Relaxed point defects in Hf5ZrN5 (C2/m)

Each is one defect in a periodic cell, named by the atoms that it adds and removes. Nearby atoms may have rearranged, and its site needn't be the most stable one. Unless it was free, the lattice is the bulk crystal's, which may come from another functional.

One interstitial He atom (HeHf25N25Zr5), relaxed in r2SCAN with the lattice free:
56
Lattice="5.0678 -6.8722 -0.0136 -7.1042 -2.2728 6.0477 -3.0213 -6.8825 -6.0735" pbc="T T T"
Hf -0.012 -11.47 -5.069
N -0.005 -9.173 -5.062
N -1.974 -11.474 -4.045
Hf -1.997 -9.179 -4.04
N -1.969 -6.884 -4.03
Hf -2.02 -4.603 -4.028
N -4.031 -9.175 -3.063
Zr -4.027 -11.46 -3.038
N 1.02 -11.466 -3.042
Zr 1.026 -9.167 -3.043
Zr -4.037 -6.891 -3.045
N 1.019 -6.883 -3.037
N -1.058 -13.756 -2.075
Hf -1.014 -11.469 -2.057
Hf -6.08 -9.163 -2.046
N -1.047 -9.175 -2.05
Hf -1.021 -6.882 -2.04
N -1.05 -4.592 -2.043
Hf -1.022 -2.301 -2.002
Hf -3.019 -13.74 -1.032
N -3.025 -11.459 -1.024
N -8.079 -9.16 -1.01
Hf -3.007 -9.175 -1.036
N 2.039 -9.179 -1.008
N -2.997 -6.89 -1.017
Hf 2.064 -6.886 -1.019
Hf -3.005 -4.598 -1.017
N 2.048 -4.593 -0.997
Hf -5.046 -6.962 -0.077
Hf -5.085 -11.442 -0.022
Hf 0.001 -9.183 -0.01
Hf -0.002 -4.597 0.001
Hf 0 -0.013 0.007
He -5.39 -5.31 0.884
Hf -2.167 -11.388 1.003
Hf -7.121 -9.156 0.99
N -2.041 -9.139 0.991
N -7.103 -6.851 0.997
Hf -2.074 -6.881 1.02
N 3.019 -6.879 0.993
N -2.024 -4.59 1.002
Hf -2.051 -2.297 1.017
N -4.034 -11.445 2.031
Hf -4.052 -9.144 2.018
Hf 1.025 -6.878 2.033
N -4.027 -6.842 2.034
N -4.016 -2.273 2.034
Hf -3.972 -4.534 2.092
Zr -1.022 -9.166 3.03
N -1.021 -6.872 3.02
N -6.083 -4.587 3.002
Zr -6.093 -6.882 3.055
N -3.095 -9.155 4.009
Hf -3.049 -6.868 4.047
N -3.082 -4.565 4.031
Hf -5.061 -4.574 5.056

One interstitial H atom (HHf30N30Zr6), relaxed in r2SCAN with the lattice free:
67
Lattice="-3.0138 -6.8612 -6.0361 6.0275 0 12.0722 -10.1157 0 0.0062" pbc="T T T"
Hf -10.115 -6.842 -5.016
N -5.04 -6.842 -5.045
N -12.065 -6.842 -4.009
Hf -7.034 -6.842 -4.009
N -9.07 -6.842 -3.029
Zr -4.009 -6.842 -3.031
Zr -9.078 -4.557 -3.01
N -4.018 -4.554 -3.014
Hf -11.11 -6.842 -2.017
N -6.075 -6.842 -2.019
Hf -6.055 -4.555 -2.026
N -1.029 -4.552 -2.029
Hf -8.053 -6.842 -1.014
N -3.005 -6.842 -0.994
Hf -2.979 -4.555 -1.02
N -8.041 -4.549 -0.99
Hf -8.048 -2.269 -1.014
N -2.997 -2.273 -0.991
H -10.096 -6.842 0.004
Hf -5.038 -6.842 0
Hf -10.096 -4.569 0.004
Hf -5.038 -2.263 0
N -7.071 -6.842 0.995
Hf -2.023 -6.842 1.015
Hf -7.097 -4.555 1.021
N -2.034 -4.549 0.991
N -7.079 -2.273 0.992
Hf -2.028 -2.269 1.015
Hf -9.082 -6.842 2.024
N -4.001 -6.842 2.02
N -9.047 -4.552 2.03
Hf -4.021 -4.555 2.027
Hf -9.082 -2.27 2.026
N -3.995 -2.269 2.022
Zr -6.066 -6.842 3.032
N -1.006 -6.842 3.03
N -6.057 -4.554 3.015
Zr -0.997 -4.557 3.011
Zr -6.064 -2.266 3.026
N -1.005 -2.269 3.022
Hf -3.041 -6.842 4.01
N 1.989 -6.842 4.01
Hf -8.096 -4.553 4.017
N -3.067 -4.554 4.015
Hf -3.041 -2.267 4.01
N 1.985 -2.27 4.008
N -5.035 -6.842 5.046
Hf 0.04 -6.842 5.017
Hf -5.034 -4.554 5.022
N 0.017 -4.55 5.045
N -5.028 -2.274 5.046
Hf 0.035 -2.267 5.016
Hf -7.082 -6.842 6.04
Hf -2.024 -4.56 6.037
Hf -7.082 -2.253 6.04
N -4.065 -4.55 7.029
N 0.98 -2.274 7.027
Hf 0.986 -4.554 7.051
Hf -4.083 -2.267 7.057
Hf -6.068 -4.553 8.062
N -0.981 -4.554 8.058
N -6.033 -2.27 8.066
Hf -1.007 -2.267 8.063
Zr 2.016 -2.266 9.047
N -3.044 -2.269 9.051
Hf -5.082 -2.27 10.053
N -0.053 -2.269 10.051

One interstitial Fe atom (FeHf30N30Zr6), relaxed in r2SCAN with the lattice free:
67
Lattice="-3.0316 -6.8827 -6.0829 6.0631 0 12.1658 -10.1562 0 -0.0034" pbc="T T T"
Hf -10.168 -6.879 -5.061
N -5.114 -6.85 -5.08
Hf -12.158 -4.585 -4.056
N -7.058 -4.593 -4.054
N -12.122 -6.85 -4.028
Zr -9.137 -4.589 -3.053
N -4.054 -4.589 -3.055
Hf -6.093 -4.592 -2.067
N -1.063 -4.624 -2.072
N -6.127 -6.882 -2.045
N -3.024 -6.881 -1.004
N -8.071 -4.624 -1.02
Hf -3.016 -4.595 -1.038
Hf -8.066 -2.296 -1.038
N -3.08 -2.296 -1.031
Hf -5.077 -6.872 -0.008
Hf -10.155 -4.631 -0.01
Fe -10.155 -2.296 -0.01
Hf -5.077 -2.296 -0.008
N -7.129 -6.881 0.987
Hf -7.137 -4.595 1.022
N -2.082 -4.624 1.003
N -7.073 -2.296 1.014
Hf -2.087 -2.296 1.021
N -4.026 -6.882 2.029
Hf -4.06 -4.592 2.05
N -4.064 -2.296 2.047
Hf -4.06 0 2.05
N -9.09 -4.624 2.055
Hf -9.108 -2.296 2.061
N -6.099 -4.589 3.038
Zr -1.016 -4.589 3.036
N -6.099 -0.002 3.038
Zr -1.016 -0.002 3.036
Zr -6.109 -2.296 3.067
N -1.047 -2.296 3.09
N 1.969 -6.85 4.011
N -3.095 -4.593 4.038
Hf 2.005 -4.585 4.039
Hf -3.076 -2.296 4.039
Hf 2.005 -0.007 4.04
N 1.982 -2.296 4.067
Hf 0.015 -6.879 5.044
Hf -5.05 -4.574 5.05
Hf -5.05 -0.018 5.05
N -5.039 -6.85 5.063
N 0.007 -4.594 5.079
N -5.068 -2.296 5.072
Hf 0.026 -2.296 5.069
Hf -7.123 -6.844 6.073
Hf -2.045 -4.603 6.074
Hf -7.123 -2.296 6.073
N -4.097 -4.594 7.07
Hf 0.96 -4.574 7.099
Hf -4.116 -2.296 7.08
N 0.978 -2.296 7.077
Hf 0.96 -0.018 7.099
N -6.072 -2.296 8.082
Hf -1.014 -2.296 8.11
Hf -6.095 -0.007 8.109
N -3.043 -2.296 9.059
Zr 2.019 -2.296 9.082
Zr -3.074 -0.002 9.113
N 2.009 -0.002 9.111
N -0.026 -2.296 10.102
Hf 5.018 -2.296 10.088
Hf -0.03 0 10.099

One interstitial C atom (CHf30N30Zr6), relaxed in r2SCAN with the lattice free:
67
Lattice="-3.0234 -6.8429 -6.0575 6.0469 0 12.1151 -10.1361 0 0.0002" pbc="T T T"
Hf -10.172 -6.841 -5.031
Hf -7.067 -6.838 -4.016
Hf -12.148 -4.574 -4.036
Zr -4.035 -6.841 -3.057
Zr -9.127 -4.576 -2.997
N -4.049 -4.558 -3.012
Hf -6.095 -4.578 -2.039
N -1.055 -4.561 -2.042
N -6.104 -2.287 -1.994
Hf -8.104 -6.833 -1.022
N -8.081 -4.559 -0.99
Hf -2.99 -4.575 -1.024
Hf -8.087 -2.287 -1.006
N -3.035 -2.287 -0.988
Hf -0.001 -4.567 0.001
Hf -5.069 -2.287 0.002
Hf -0.001 -0.006 0.001
Hf -2.035 -6.833 1.026
Hf -7.149 -4.575 1.027
N -2.058 -4.559 0.993
N -7.103 -2.287 0.991
Hf -2.052 -2.287 1.009
N -2.058 -0.015 0.993
N -9.083 -4.561 2.045
Hf -4.043 -4.578 2.042
Hf -9.115 -2.287 2.041
N -4.034 -2.287 1.998
N -9.083 -0.012 2.045
N -6.09 -4.558 3.015
Zr -1.011 -4.576 3.001
Zr -6.104 -2.287 3.028
N -1.03 -2.287 3.044
N -6.09 -0.015 3.015
Zr -6.104 -6.841 3.06
Hf -3.072 -6.838 4.019
N -3.086 -4.552 4.037
Hf 2.009 -4.574 4.039
Hf -3.065 -2.287 4.026
N 1.999 -2.287 4.029
N -3.086 -0.021 4.037
Hf 2.009 0 4.039
Hf 0.034 -6.841 5.034
Hf -5.08 -4.583 5.035
Hf 0.002 -2.287 5.049
N -0.012 -4.555 5.062
N -5.052 -2.287 5.058
N -0.012 -0.019 5.062
Hf -2.046 -4.509 6.059
C -2.046 -2.287 6.059
Hf 3.022 -2.287 6.059
Hf -2.046 -0.064 6.059
N -4.079 -4.555 7.056
Hf 0.989 -4.583 7.083
Hf -4.094 -2.287 7.07
N 0.96 -2.287 7.06
N -4.079 -0.019 7.056
N -1.005 -4.552 8.081
N -6.091 -2.287 8.089
Hf -1.026 -2.287 8.092
Hf -6.101 0 8.079
N -1.005 -0.021 8.081
N -3.062 -2.287 9.074
Zr 2.013 -2.287 9.09
N 1.998 -0.015 9.103
Hf 5.023 -2.287 10.077
N 4.992 -0.012 10.074
N -2.034 -0.015 11.125

One interstitial F atom (FHf30N30Zr6), relaxed in r2SCAN with the lattice free:
67
Lattice="-3.0324 -6.8544 -6.0691 6.0676 -0.0009 12.138 -10.1334 0.002 -0.0185" pbc="T T T"
N -7.077 -4.607 -4.077
Zr -9.115 -4.6 -3.079
N -4.059 -4.603 -3.107
Hf -6.111 -4.608 -2.086
N -1.072 -4.636 -2.067
Hf -11.156 -2.467 -2.071
N -8.103 -4.598 -1.057
Hf -8.128 -2.311 -1.067
N -3.023 -2.326 -1.056
Hf -3.048 -4.617 -1.05
Hf -5.086 -2.338 -0.056
Hf -10.14 -4.615 -0.043
Hf 0.045 -0.045 0.089
N -2.071 -4.603 0.948
N -7.124 -2.329 0.94
N -2.037 -0.014 0.937
Hf -7.15 -4.614 0.97
Hf -2.079 -2.31 0.96
Hf -7.101 -0.052 0.964
N -9.105 -4.62 1.998
Hf -4.068 -4.593 1.998
Hf -9.134 -2.314 1.973
N -4.023 -2.333 2.001
Hf -4.069 -0.051 1.995
N -9.094 -0.01 1.977
N -6.135 -4.638 3.013
Zr -1.047 -4.614 2.989
Zr -6.084 -2.32 2.957
N -1.04 -2.335 2.987
N -6.092 -0.03 2.989
Zr -1.053 -0.049 3.03
F 1.805 -6.743 3.877
N -3.108 -4.601 3.986
Hf 1.993 -4.424 3.993
Hf -3.065 -2.317 3.994
N 1.968 -2.297 4.018
Hf 1.992 -0.058 3.989
N -3.099 -0.034 3.985
Hf -5.079 -4.613 4.994
N 0.039 -4.626 5.01
N -5.082 -2.367 5.003
Hf -0.039 -2.308 5.016
Hf -5.049 -0.05 4.991
N -0.008 -0.033 5.042
Hf -2.051 -4.606 6.019
N 3.005 -4.639 6.024
Hf 3.021 -2.343 6.046
Hf -2.055 -0.042 6.009
N -4.127 -4.607 7.013
Hf 0.951 -4.624 7.03
N 0.967 -2.366 7.024
Hf -4.109 -2.296 7.047
N -4.107 -0.024 7.043
Hf 0.928 -0.052 7.059
Hf 3.894 -0.032 7.802
Hf 4.023 -4.603 8.052
N -6.065 -2.335 8.074
Hf -1.053 -2.334 8.054
N -1.003 -0.032 8.066
Zr -2.96 -0.071 8.982
N -3.081 -2.341 9.051
Zr 1.995 -2.304 9.084
N 2.008 -0.028 9.061
N -0.096 -2.344 10.044
Hf -0.04 -0.049 10.076
N -2.056 -0.007 11.098
Hf 2.79 -0.051 11.167

One interstitial O atom (Hf30N30OZr6), relaxed in r2SCAN with the lattice free:
67
Lattice="-3.0275 -6.839 -6.0543 6.0546 0.0017 12.107 -10.1335 -0.0004 -0.0076" pbc="T T T"
N -7.112 -4.607 -4.024
Hf -2.061 -4.596 -3.994
Zr -9.182 -4.588 -2.992
N -4.115 -4.604 -2.975
Hf -6.142 -4.605 -2.019
N -1.098 -4.599 -2.01
N -6.162 -2.348 -1.999
Hf -1.066 -2.307 -1.998
N -8.099 -4.622 -0.966
Hf -3.057 -4.593 -0.997
Hf -8.168 -2.311 -1.018
N -3.091 -2.342 -0.978
N -5.126 -4.601 0.023
Hf -0.052 -4.599 0.021
Hf -5.112 -2.355 0.015
Hf -0.055 -0.037 0.022
O -7.145 -6.82 1.024
N -2.138 -4.598 1.014
Hf -7.19 -4.503 1.03
N -7.139 -2.326 1.014
Hf -2.08 -2.309 1.05
Hf -7.191 -0.056 1.035
N -2.104 -0.034 1.009
N 0.995 -4.612 2.05
N -4.079 -2.343 2.036
Hf 0.955 -2.315 2.041
Hf -4.102 -4.603 2.059
Hf -4.089 -0.055 2.062
N 1.001 -0.033 2.068
N -6.136 -4.617 2.993
Zr -1.05 -4.596 3.036
Zr -1.062 -0.053 3.009
N -6.148 -0.034 3.032
Zr -6.145 -2.32 3.095
N -1.073 -2.325 3.062
Hf 1.957 -4.604 4.039
N 1.914 -2.323 4.033
N -3.129 -4.602 4.061
Hf -3.112 -2.308 4.05
N -3.132 -0.017 4.069
Hf 1.948 -0.047 4.065
Hf -5.165 -0.056 5.008
Hf -5.119 -4.591 5.053
N -0.055 -4.603 5.085
N -5.101 -2.317 5.095
Hf -0.024 -2.319 5.056
N -0.069 -0.011 5.076
Hf -2.088 -4.609 6.068
Hf 2.977 -2.32 6.078
Hf -2.045 -0.023 6.05
N -4.129 -4.606 7.06
Hf 0.924 -4.6 7.087
Hf -4.151 -2.374 7.083
N 0.924 -2.339 7.065
Hf 0.939 -0.056 7.099
Hf -1.077 -2.306 8.092
N 4.036 -2.319 8.115
N -1.062 -0.015 8.087
Hf 3.931 -0.048 8.094
N -3.121 -2.314 9.065
Zr 1.967 -2.314 9.059
N 1.96 -0.037 9.115
Zr -3.1 -0.053 9.193
Hf -0.078 -0.055 10.079
N 4.94 -0.031 10.072
N -2.069 -0.028 11.141
Hf 3.006 -0.049 11.108
